Relaxed point defects in Ni3Co7 (Amm2)

Each is one defect in a periodic cell, named by the atoms that it adds and removes. Nearby atoms may have rearranged, and its site needn't be the most stable one. Unless it was free, the lattice is the bulk crystal's, which may come from another functional.

One Co vacancy (Co48Ni21, net moment 101.5 μB), relaxed in r2SCAN:
69
Lattice="-4.0012 0 8.5224 -4.0012 6.219 -6.3918 -8.0025 0 -12.7836" pbc="T T T"
Co -10.004 4.996 -15.665
Ni -10.006 3.728 -13.496
Co -12.003 5.001 -12.785
Co -8.01 4.996 -12.791
Ni -9.993 2.496 -11.351
Co -10.009 4.976 -11.355
Co -14.006 4.993 -11.338
Co -7.98 1.21 -10.674
Co -12 3.737 -10.658
Co -8.003 3.734 -10.659
Co -6.003 1.223 -9.273
Co -10.001 1.252 -9.225
Ni -10.011 3.727 -9.215
Ni -6.001 3.715 -9.228
Ni -8.009 0 -8.538
Co -12 2.483 -8.526
Co -8.008 2.478 -8.532
Co -12.024 5.009 -8.543
Co -7.998 4.994 -8.527
Co -10.007 0 -7.08
Co -6.008 0 -7.102
Ni -10.001 2.49 -7.081
Ni -6.005 2.491 -7.104
Co -10.005 4.97 -7.094
Co -5.996 4.973 -7.096
Co -12.004 1.223 -6.394
Co -8.002 1.218 -6.393
Co -4.009 1.223 -6.399
Co -12.001 3.742 -6.401
Co -8.002 3.736 -6.4
Co -6.008 1.243 -4.963
Ni -10.005 3.72 -4.965
Ni -5.992 3.723 -4.96
Co -10.005 1.226 -4.947
Ni -11.987 0 -4.251
Ni -3.994 0 -4.279
Co -12.006 2.483 -4.268
Co -7.999 2.482 -4.266
Co -4.002 2.485 -4.267
Co -8 4.993 -4.268
Co -3.979 5.009 -4.282
Ni -8.022 0 -4.249
Co -5.996 0 -2.821
Co -1.996 0 -2.829
Ni -10.002 2.477 -2.838
Ni -6.01 2.492 -2.823
Ni -2 2.504 -2.836
Co -10.002 4.949 -2.838
Co -6 4.967 -2.833
Co -8.023 1.21 -2.152
Co -3.996 1.225 -2.136
Co -7.999 3.736 -2.134
Co -4.007 3.741 -2.14
Co -6.003 1.249 -0.702
Co -1.994 1.246 -0.704
Ni -6 3.729 -0.689
Ni -7.997 0 -0.016
Ni -4.001 0 -0.012
Co -8 2.477 -0.009
Co -4.001 2.483 -0.008
Co -8.003 4.996 -0.002
Co -6.003 0 1.445
Co -2.002 0 1.441
Ni -6.004 2.499 1.427
Co -3.999 1.226 2.124
Co -8.004 3.736 2.124
Co -6.001 1.27 3.553
Ni -6.001 3.742 3.554
Ni -4.005 0 4.245

One Ni vacancy (Co49Ni20, net moment 102.4 μB), relaxed in r2SCAN:
69
Lattice="-4.0012 0 8.5224 -4.0012 6.219 -6.3918 -8.0025 0 -12.7836" pbc="T T T"
Co -10.006 4.971 -15.62
Ni -10.004 3.721 -13.483
Co -12.01 4.995 -12.79
Ni -10.008 2.497 -11.353
Co -10.004 4.968 -11.355
Co -14.026 4.994 -11.339
Co -8.002 1.21 -10.705
Co -12.011 3.738 -10.663
Co -8.001 3.737 -10.662
Co -10.001 1.246 -9.229
Co -6.005 1.248 -9.229
Ni -10.005 3.722 -9.221
Ni -5.996 3.726 -9.219
Ni -8.003 0 -8.546
Co -12 2.475 -8.516
Co -8.001 2.476 -8.541
Co -12.007 4.996 -8.526
Co -7.995 4.991 -8.528
Co -10.004 0 -7.084
Co -6.007 0 -7.086
Ni -10.002 2.494 -7.089
Ni -6.002 2.498 -7.091
Co -10.006 4.969 -7.096
Co -5.979 4.994 -7.079
Co -12.002 1.21 -6.37
Co -8.009 1.224 -6.398
Co -12.005 3.736 -6.397
Co -7.998 3.74 -6.405
Co -6.002 1.251 -4.963
Ni -10.004 3.72 -4.958
Ni -6.006 3.722 -4.961
Co -10.025 1.225 -4.947
Ni -7.998 0 -4.274
Ni -3.999 0 -4.277
Co -12.004 2.452 -4.268
Co -8.01 2.481 -4.271
Co -4 2.482 -4.271
Co -12.005 4.993 -4.266
Co -7.999 4.998 -4.267
Co -4.001 5.009 -4.313
Co -10.028 0 -2.854
Co -5.998 0 -2.824
Co -1.999 0 -2.82
Ni -10.001 2.497 -2.828
Ni -6.004 2.497 -2.83
Ni -1.995 2.493 -2.827
Co -10 4.969 -2.832
Co -6 4.973 -2.837
Co -8.005 1.223 -2.134
Co -3.994 1.228 -2.136
Co -7.999 3.744 -2.124
Co -4 3.743 -2.15
Co -1.978 1.225 -0.687
Co -6.005 1.25 -0.704
Ni -6 3.725 -0.697
Ni -8.005 0 -0.01
Ni -4.006 0 -0.014
Co -8.004 2.483 -0.005
Co -3.997 2.479 -0.013
Co -8 5.009 0.021
Co -6.003 0 1.437
Co -1.972 0 1.404
Ni -6.003 2.499 1.433
Co -8.004 1.226 2.126
Co -3.998 1.221 2.125
Co -8.003 3.767 2.124
Co -5.999 1.25 3.56
Ni -6 3.722 3.563
Ni -4 0 4.252
